Relaxed structures from a DFT study of Pb on Si's site at the Frank partial of interstitial type in Si (Fd-3m)

They can include metastable forms and reference structures, such as a clean host or a free molecule. Learned potentials proposed many of the starting structures, and made any amorphous part.

The defect in the dipole's cell (PbSi623), relaxed in r2SCAN:
624
Lattice="20.0514 -20.3168 -0.0005 20.2121 20.3168 -0.0013 0 0 15.3992" pbc="T T T"
Si 25.358 -12.39 0.02
Si 18.646 -9.758 0.019
Si 14.103 -9.166 0.003
Si 20.896 -9.008 0.04
Si 14.126 -6.771 0.042
Si 25.555 6.784 0.041
Si 18.796 9.021 0.039
Si 25.565 9.176 0.002
Si 21.043 9.77 0.017
Si 14.338 12.401 0.02
Si 25.376 -10.047 0.059
Si 27.661 -9.516 0.103
Si 27.656 -7.133 0.119
Si 20.92 -6.657 0.079
Si 29.92 -6.551 0.131
Si 23.2 -5.969 0.1
Si 16.361 -5.892 0.067
Si 23.243 -3.592 0.14
Si 16.375 -3.51 0.118
Si 11.791 -2.805 0.12
Si 18.655 -2.734 0.128
Si 21.032 2.751 0.128
Si 27.892 2.825 0.119
Si 23.31 3.531 0.117
Si 16.449 3.609 0.14
Si 23.322 5.911 0.066
Si 16.493 5.984 0.1
Si 9.779 6.564 0.131
Si 18.771 6.671 0.078
Si 12.042 7.148 0.119
Si 12.046 9.529 0.102
Si 14.327 10.058 0.058
Si 29.937 -4.154 0.176
Si 25.529 -2.883 0.167
Si 18.707 -0.362 0.192
Si 20.983 0.379 0.192
Si 14.161 2.907 0.167
Si 9.759 4.168 0.176
Si 25.518 -0.461 0.279
Si 14.167 0.491 0.279
Si 11.91 -0.288 0.424
Si 27.778 0.307 0.424
Si 8.303 -1.339 1.473
Si 31.391 1.35 1.471
Si 6.016 -1.137 1.597
Si 33.678 1.146 1.595
Si 19.749 -19.156 1.745
Si 35.847 -1.947 1.736
Si 33.738 -1.115 1.653
Si 5.957 1.124 1.655
Si 3.848 1.955 1.738
Si 37.816 1.976 1.73
Si 22.092 18.345 1.73
Si 19.944 19.151 1.746
Si 17.562 -15.999 1.834
Si 6.385 -4.77 1.84
Si 8.501 -3.635 1.84
Si 31.187 3.646 1.837
Si 33.305 4.779 1.838
Si 22.132 16.004 1.834
Si 24.122 -16.062 1.868
Si 19.757 -15.208 1.853
Si 26.445 -13.251 1.943
Si 13.075 -13.211 1.865
Si 19.753 -12.875 1.898
Si 15.258 -12.233 1.885
Si 21.988 -12.144 1.92
Si 15.261 -9.875 1.923
Si 10.783 -9.577 1.882
Si 17.493 -9.016 1.924
Si 10.846 -7.196 1.885
Si 33.332 -4.73 1.895
Si 35.627 -4.247 1.867
Si 6.365 4.74 1.896
Si 28.832 7.208 1.885
Si 22.189 9.03 1.946
Si 28.868 9.586 1.885
Si 24.415 9.886 1.925
Si 17.706 12.154 1.919
Si 24.427 12.243 1.887
Si 19.94 12.882 1.897
Si 26.609 13.221 1.866
Si 13.254 13.261 1.943
Si 19.937 15.212 1.853
Si 28.752 -10.437 2.025
Si 22.011 -9.807 1.963
Si 24.289 -9.18 1.985
Si 31.003 -7.487 2.04
Si 24.309 -6.816 2.021
Si 17.512 -6.651 1.986
Si 26.589 -6.197 2.047
Si 12.966 -6.027 1.967
Si 19.776 -5.878 2.006
Si 12.96 -3.588 2.032
Si 19.81 -3.514 2.048
Si 15.216 -2.715 2.041
Si 24.464 2.749 2.049
Si 19.88 3.531 2.049
Si 26.724 3.607 2.033
Si 19.912 5.894 2.007
Si 26.712 6.044 1.969
Si 13.107 6.214 2.048
Si 22.174 6.669 1.987
Si 15.387 6.83 2.022
Si 8.697 7.501 2.04
Si 15.411 9.193 1.986
Si 17.685 9.819 1.961
Si 10.964 10.45 2.028
Si 26.624 -3.789 2.082
Si 28.902 -3.145 2.135
Si 22.099 -2.785 2.068
Si 22.123 -0.409 2.124
Si 17.567 0.427 2.124
Si 17.592 2.803 2.067
Si 10.792 3.161 2.136
Si 13.069 3.808 2.084
Si 15.297 -0.324 2.172
Si 24.389 0.353 2.176
Si 28.814 -0.707 2.423
Si 10.876 0.724 2.424
Si 8.828 -0.069 3.335
Si 30.865 0.079 3.333
Si 5.042 -1.931 3.544
Si 34.655 1.935 3.543
Si 32.536 -1.588 3.57
Si 2.887 -1.166 3.646
Si 36.809 1.166 3.644
Si 7.156 1.596 3.576
Si 20.766 -18.362 3.672
Si 36.846 -1.147 3.66
Si 2.853 1.146 3.661
Si 18.932 18.351 3.677
Si 20.842 -16.026 3.76
Si 23.051 -15.265 3.795
Si 16.465 -15.234 3.765
Si 16.426 -12.912 3.804
Si 23.081 -12.949 3.841
Si 18.637 -12.102 3.826
Si 11.923 -10.237 3.804
Si 18.643 -9.757 3.825
Si 14.071 -9.164 3.832
Si 9.701 -6.542 3.802
Si 5.183 -4.22 3.756
Si 9.725 -4.151 3.787
Si 32.249 -3.873 3.816
Si 7.446 3.882 3.819
Si 29.962 4.162 3.785
Si 34.509 4.225 3.753
Si 29.981 6.553 3.8
Si 32.114 7.715 3.792
Si 27.732 10.246 3.816
Si 21.049 12.11 3.826
Si 27.78 12.61 3.795
Si 23.261 12.918 3.808
Si 16.616 12.959 3.84
Si 23.227 15.239 3.765
Si 16.645 15.272 3.796
Si 18.861 16.009 3.773
Si 25.362 -12.391 3.868
Si 25.401 -10.047 3.894
Si 27.678 -9.516 3.944
Si 20.896 -9.003 3.89
Si 14.123 -6.767 3.887
Si 20.923 -6.653 3.926
Si 23.203 -5.967 3.949
Si 16.349 -5.86 3.897
Si 23.324 5.912 3.916
Si 16.493 5.982 3.95
Si 18.771 6.67 3.929
Si 25.558 6.785 3.891
Si 18.796 9.02 3.889
Si 25.573 9.177 3.852
Si 21.043 9.77 3.868
Si 14.324 10.059 3.908
Si 14.337 12.402 3.87
Si 27.659 -7.132 3.967
Si 29.921 -6.55 3.98
Si 29.938 -4.153 4.025
Si 23.244 -3.59 3.989
Si 16.369 -3.49 3.954
Si 25.531 -2.881 4.017
Si 11.795 -2.808 3.969
Si 18.657 -2.733 3.977
Si 18.708 -0.361 4.041
Si 20.983 0.381 4.041
Si 21.033 2.752 3.977
Si 27.892 2.825 3.968
Si 14.162 2.9 4.018
Si 23.311 3.532 3.967
Si 16.449 3.607 3.99
Si 9.758 4.169 4.026
Si 9.778 6.565 3.981
Si 12.041 7.149 3.969
Si 12.04 9.53 3.952
Si 25.519 -0.46 4.129
Si 14.171 0.48 4.129
Si 11.912 -0.291 4.274
Si 27.779 0.309 4.273
Si 8.303 -1.34 5.322
Si 31.389 1.35 5.32
Si 6.016 -1.137 5.447
Si 33.675 1.139 5.442
Si 33.736 -1.121 5.5
Si 5.956 1.124 5.505
Si 19.751 -19.152 5.597
Si 17.387 -8.948 5.623
Si 35.847 -1.948 5.586
Si 3.846 1.953 5.588
Si 37.815 1.973 5.579
Si 22.092 18.346 5.581
Si 19.944 19.154 5.598
Si 24.12 -16.064 5.718
Si 17.561 -16.002 5.683
Si 19.768 -15.238 5.684
Si 13.075 -13.211 5.714
Si 19.769 -12.917 5.721
Si 15.259 -12.235 5.731
Si 15.218 -9.873 5.745
Si 10.799 -9.577 5.74
Si 10.85 -7.197 5.737
Si 6.386 -4.771 5.69
Si 33.332 -4.73 5.746
Si 35.627 -4.247 5.717
Si 8.503 -3.636 5.69
Si 31.186 3.646 5.685
Si 6.364 4.74 5.747
Si 33.303 4.778 5.686
Si 28.835 7.209 5.736
Si 28.879 9.588 5.74
Si 24.429 12.243 5.736
Si 19.939 12.882 5.746
Si 26.611 13.22 5.715
Si 19.937 15.213 5.703
Si 22.132 16.005 5.684
Si 26.445 -13.25 5.793
Si 21.993 -12.145 5.773
Si 22.065 -9.806 5.784
Si 24.327 -9.179 5.815
Si 17.495 -6.615 5.808
Si 12.97 -6.029 5.818
Si 26.715 6.045 5.819
Si 22.174 6.668 5.837
Si 22.191 9.03 5.796
Si 15.409 9.193 5.835
Si 17.684 9.819 5.811
Si 24.418 9.886 5.774
Si 17.705 12.154 5.768
Si 13.253 13.261 5.794
Si 28.746 -10.436 5.88
Si 31.002 -7.487 5.89
Si 24.315 -6.811 5.87
Si 26.594 -6.193 5.895
Si 19.78 -5.882 5.853
Si 26.629 -3.784 5.932
Si 12.962 -3.591 5.883
Si 19.811 -3.517 5.898
Si 22.102 -2.782 5.917
Si 15.222 -2.729 5.898
Si 17.593 2.8 5.917
Si 24.466 2.751 5.898
Si 19.88 3.53 5.899
Si 26.726 3.609 5.883
Si 13.069 3.806 5.933
Si 19.913 5.894 5.857
Si 13.107 6.213 5.897
Si 15.386 6.83 5.871
Si 8.697 7.501 5.891
Si 10.959 10.45 5.881
Si 28.906 -3.142 5.984
Si 22.124 -0.406 5.973
Si 15.3 -0.335 6.027
Si 17.568 0.424 5.974
Si 24.391 0.356 6.026
Si 10.791 3.161 5.986
Si 28.817 -0.704 6.274
Si 10.877 0.723 6.273
Si 8.828 -0.069 7.184
Si 30.867 0.081 7.184
Si 5.04 -1.929 7.394
Si 32.538 -1.586 7.423
Si 7.156 1.596 7.425
Si 34.647 1.92 7.392
Si 20.763 -18.35 7.528
Si 2.885 -1.163 7.496
Si 36.846 -1.146 7.511
Si 2.849 1.15 7.513
Si 36.808 1.166 7.494
Si 18.932 18.351 7.527
Si 20.835 -16.008 7.624
Si 16.443 -15.262 7.616
Si 23.051 -15.267 7.646
Si 5.183 -4.219 7.606
Si 9.726 -4.152 7.637
Si 29.966 4.165 7.636
Si 34.492 4.204 7.604
Si 32.12 7.717 7.644
Si 27.781 12.61 7.644
Si 23.227 15.239 7.615
Si 16.645 15.272 7.645
Si 18.861 16.01 7.623
Si 16.4 -12.95 7.657
Si 23.086 -12.952 7.691
Si 25.364 -12.39 7.72
Si 18.642 -12.306 7.67
Si 11.948 -10.234 7.667
Pb 18.66 -9.737 7.721
Si 14.107 -9.16 7.703
Si 21.12 -8.933 7.741
Si 14.124 -6.768 7.742
Si 9.703 -6.543 7.652
Si 32.249 -3.872 7.668
Si 7.446 3.882 7.669
Si 29.985 6.555 7.651
Si 25.558 6.785 7.741
Si 18.796 9.02 7.738
Si 25.574 9.177 7.702
Si 21.044 9.77 7.717
Si 27.733 10.246 7.665
Si 21.05 12.11 7.675
Si 14.337 12.402 7.719
Si 23.262 12.918 7.657
Si 16.615 12.959 7.69
Si 25.384 -10.046 7.758
Si 27.666 -9.515 7.802
Si 27.657 -7.132 7.818
Si 20.96 -6.609 7.779
Si 29.92 -6.55 7.831
Si 16.359 -5.898 7.766
Si 23.23 -5.93 7.8
Si 23.264 -3.564 7.84
Si 16.377 -3.516 7.817
Si 11.796 -2.81 7.819
Si 18.657 -2.738 7.828
Si 21.033 2.751 7.827
Si 27.896 2.83 7.818
Si 23.311 3.532 7.817
Si 16.449 3.606 7.839
Si 23.324 5.911 7.766
Si 16.493 5.982 7.799
Si 9.777 6.565 7.831
Si 18.771 6.67 7.778
Si 12.041 7.148 7.819
Si 12.04 9.53 7.802
Si 14.323 10.059 7.758
Si 29.938 -4.152 7.875
Si 25.545 -2.864 7.867
Si 18.708 -0.365 7.891
Si 20.984 0.379 7.892
Si 14.162 2.9 7.867
Si 9.757 4.168 7.876
Si 25.528 -0.448 7.979
Si 14.171 0.479 7.979
Si 11.912 -0.292 8.124
Si 27.786 0.317 8.124
Si 8.303 -1.34 9.172
Si 31.391 1.35 9.172
Si 6.016 -1.138 9.297
Si 33.677 1.139 9.299
Si 19.75 -19.152 9.45
Si 35.848 -1.948 9.437
Si 33.737 -1.121 9.355
Si 5.956 1.124 9.355
Si 3.846 1.953 9.439
Si 37.815 1.973 9.431
Si 22.092 18.346 9.431
Si 19.945 19.154 9.448
Si 17.562 -16.002 9.536
Si 6.386 -4.771 9.539
Si 8.503 -3.636 9.539
Si 31.185 3.646 9.539
Si 33.303 4.778 9.54
Si 22.132 16.005 9.534
Si 24.12 -16.064 9.569
Si 19.769 -15.238 9.573
Si 26.445 -13.25 9.645
Si 13.076 -13.211 9.568
Si 19.767 -12.916 9.617
Si 15.26 -12.234 9.592
Si 21.991 -12.145 9.614
Si 10.799 -9.577 9.591
Si 10.85 -7.197 9.588
Si 33.332 -4.73 9.596
Si 35.627 -4.247 9.567
Si 6.364 4.74 9.598
Si 28.835 7.209 9.586
Si 22.191 9.03 9.645
Si 28.879 9.588 9.589
Si 24.418 9.886 9.623
Si 17.705 12.154 9.618
Si 24.429 12.243 9.585
Si 19.939 12.882 9.596
Si 26.611 13.22 9.564
Si 13.253 13.262 9.644
Si 19.937 15.213 9.552
Si 28.746 -10.436 9.732
Si 15.218 -9.872 9.654
Si 22.066 -9.807 9.69
Si 24.328 -9.179 9.706
Si 31.002 -7.487 9.74
Si 24.315 -6.811 9.723
Si 17.495 -6.61 9.719
Si 26.594 -6.193 9.748
Si 12.969 -6.029 9.672
Si 19.78 -5.881 9.711
Si 12.963 -3.591 9.735
Si 19.812 -3.515 9.75
Si 15.223 -2.73 9.75
Si 24.466 2.751 9.749
Si 19.88 3.53 9.748
Si 26.726 3.609 9.734
Si 19.913 5.894 9.706
Si 26.715 6.046 9.669
Si 13.107 6.213 9.746
Si 22.174 6.668 9.687
Si 15.386 6.83 9.721
Si 8.697 7.501 9.741
Si 15.409 9.193 9.684
Si 17.684 9.819 9.66
Si 10.959 10.45 9.731
Si 17.386 -8.945 9.823
Si 26.629 -3.784 9.782
Si 28.906 -3.142 9.836
Si 22.102 -2.782 9.768
Si 22.124 -0.406 9.825
Si 17.568 0.424 9.824
Si 17.593 2.8 9.767
Si 10.791 3.16 9.835
Si 13.069 3.806 9.782
Si 15.3 -0.335 9.876
Si 24.391 0.356 9.876
Si 28.817 -0.703 10.124
Si 10.876 0.722 10.123
Si 8.828 -0.069 11.034
Si 30.867 0.081 11.035
Si 5.042 -1.931 11.244
Si 34.656 1.936 11.243
Si 32.537 -1.587 11.275
Si 2.887 -1.166 11.347
Si 36.81 1.166 11.345
Si 7.156 1.596 11.275
Si 20.766 -18.363 11.385
Si 36.846 -1.146 11.361
Si 2.854 1.145 11.364
Si 18.932 18.351 11.377
Si 20.843 -16.027 11.489
Si 23.052 -15.265 11.498
Si 16.466 -15.234 11.466
Si 16.426 -12.911 11.511
Si 23.08 -12.949 11.539
Si 18.637 -12.101 11.522
Si 11.923 -10.237 11.529
Si 9.701 -6.542 11.502
Si 5.183 -4.22 11.455
Si 9.725 -4.151 11.487
Si 32.249 -3.872 11.519
Si 7.446 3.882 11.519
Si 29.962 4.162 11.487
Si 34.509 4.225 11.454
Si 29.981 6.553 11.502
Si 32.114 7.716 11.496
Si 27.732 10.246 11.515
Si 21.049 12.11 11.524
Si 27.78 12.61 11.494
Si 23.261 12.918 11.506
Si 16.616 12.959 11.54
Si 23.227 15.239 11.464
Si 16.645 15.272 11.496
Si 18.861 16.009 11.473
Si 25.361 -12.391 11.571
Si 25.401 -10.048 11.623
Si 18.642 -9.757 11.612
Si 14.071 -9.164 11.574
Si 20.896 -9.003 11.588
Si 14.122 -6.767 11.597
Si 20.923 -6.653 11.632
Si 16.349 -5.86 11.638
Si 23.324 5.912 11.616
Si 16.493 5.982 11.649
Si 18.771 6.67 11.627
Si 25.557 6.785 11.59
Si 18.796 9.02 11.587
Si 25.573 9.177 11.551
Si 21.043 9.77 11.566
Si 14.324 10.059 11.608
Si 14.337 12.402 11.569
Si 27.678 -9.516 11.66
Si 27.659 -7.132 11.67
Si 29.921 -6.55 11.681
Si 23.204 -5.966 11.65
Si 29.938 -4.153 11.726
Si 23.245 -3.59 11.69
Si 16.37 -3.49 11.681
Si 25.531 -2.881 11.717
Si 11.795 -2.809 11.669
Si 18.657 -2.732 11.68
Si 18.708 -0.361 11.742
Si 20.984 0.381 11.742
Si 21.033 2.752 11.678
Si 27.892 2.825 11.669
Si 14.162 2.9 11.716
Si 23.311 3.532 11.667
Si 16.449 3.607 11.689
Si 9.758 4.168 11.725
Si 9.778 6.565 11.681
Si 12.041 7.149 11.668
Si 12.04 9.53 11.652
Si 25.52 -0.46 11.829
Si 14.171 0.48 11.828
Si 11.912 -0.291 11.973
Si 27.779 0.309 11.974
Si 8.303 -1.339 13.022
Si 31.392 1.351 13.022
Si 6.016 -1.137 13.147
Si 33.679 1.146 13.146
Si 33.739 -1.115 13.203
Si 5.957 1.124 13.205
Si 19.749 -19.157 13.303
Si 35.847 -1.947 13.287
Si 3.848 1.955 13.289
Si 37.816 1.976 13.28
Si 22.092 18.345 13.281
Si 19.943 19.15 13.3
Si 24.122 -16.062 13.42
Si 17.562 -15.999 13.385
Si 19.757 -15.208 13.403
Si 13.075 -13.211 13.417
Si 19.753 -12.874 13.443
Si 15.258 -12.233 13.438
Si 10.782 -9.577 13.449
Si 10.846 -7.196 13.439
Si 6.385 -4.771 13.39
Si 33.332 -4.73 13.446
Si 35.627 -4.247 13.417
Si 8.501 -3.636 13.388
Si 31.187 3.647 13.388
Si 6.366 4.74 13.448
Si 33.305 4.779 13.388
Si 28.832 7.208 13.436
Si 28.868 9.586 13.444
Si 24.427 12.243 13.435
Si 19.939 12.882 13.445
Si 26.609 13.221 13.414
Si 19.937 15.212 13.402
Si 22.132 16.004 13.384
Si 26.445 -13.251 13.495
Si 21.988 -12.143 13.467
Si 15.261 -9.875 13.477
Si 22.011 -9.807 13.509
Si 24.289 -9.18 13.535
Si 17.493 -9.016 13.52
Si 17.512 -6.651 13.54
Si 12.966 -6.027 13.523
Si 26.712 6.044 13.519
Si 22.173 6.669 13.536
Si 22.189 9.03 13.494
Si 15.411 9.193 13.534
Si 17.685 9.819 13.509
Si 24.415 9.886 13.472
Si 17.706 12.154 13.468
Si 13.254 13.261 13.494
Si 28.752 -10.437 13.586
Si 31.003 -7.487 13.591
Si 24.309 -6.816 13.572
Si 26.589 -6.197 13.597
Si 19.776 -5.878 13.559
Si 26.624 -3.789 13.632
Si 12.96 -3.588 13.587
Si 19.81 -3.514 13.6
Si 22.099 -2.785 13.617
Si 15.216 -2.716 13.608
Si 24.464 2.749 13.599
Si 17.592 2.803 13.617
Si 19.88 3.531 13.598
Si 26.724 3.607 13.584
Si 13.068 3.808 13.63
Si 19.912 5.894 13.556
Si 13.107 6.214 13.596
Si 15.387 6.83 13.57
Si 8.697 7.501 13.592
Si 10.963 10.45 13.584
Si 28.903 -3.145 13.685
Si 22.123 -0.409 13.674
Si 15.297 -0.325 13.731
Si 17.567 0.427 13.674
Si 24.389 0.353 13.726
Si 10.791 3.161 13.684
Si 28.815 -0.706 13.974
Si 10.876 0.724 13.971
Si 8.829 -0.069 14.884
Si 30.866 0.08 14.883
Si 5.039 -1.929 15.094
Si 32.538 -1.585 15.122
Si 7.157 1.595 15.125
Si 34.656 1.938 15.093
Si 20.762 -18.346 15.228
Si 2.884 -1.161 15.196
Si 36.846 -1.146 15.21
Si 2.849 1.152 15.212
Si 36.81 1.168 15.194
Si 18.93 18.347 15.227
Si 20.832 -16.003 15.323
Si 23.049 -15.263 15.346
Si 16.466 -15.231 15.315
Si 5.182 -4.218 15.305
Si 9.723 -4.149 15.337
Si 29.963 4.162 15.336
Si 34.51 4.227 15.303
Si 32.115 7.716 15.344
Si 27.777 12.61 15.344
Si 23.227 15.238 15.314
Si 16.645 15.271 15.345
Si 18.861 16.006 15.323
Si 16.428 -12.908 15.357
Si 23.078 -12.948 15.39
Si 18.642 -12.1 15.374
Si 11.941 -10.236 15.366
Si 9.697 -6.54 15.352
Si 32.249 -3.871 15.367
Si 7.448 3.881 15.369
Si 29.981 6.553 15.35
Si 27.72 10.245 15.365
Si 21.05 12.11 15.374
Si 23.262 12.917 15.357
Si 16.616 12.958 15.39
